Relaxed structures from a DFT study of the gas-phase abstraction HfCl4 + SiCl3 → HfCl3 + SiCl4

They can include metastable forms and fragments. Learned potentials proposed many of the starting structures.

The reactants' complex (7 Cl, 1 Hf and 1 Si atoms, doublet), relaxed in ωB97X-D3(BJ):
9
pbc="F F F"
Hf 0.59 1.419 0.014
Cl 0.555 0.743 2.243
Cl -1.536 1.646 -0.908
Cl 2.034 0.16 -1.312
Cl 1.487 3.562 0.037
Cl -2.286 -1.441 1.098
Si -0.598 -1.439 -0.014
Cl 0.766 -2.709 0.77
Cl -1.012 -1.941 -1.929
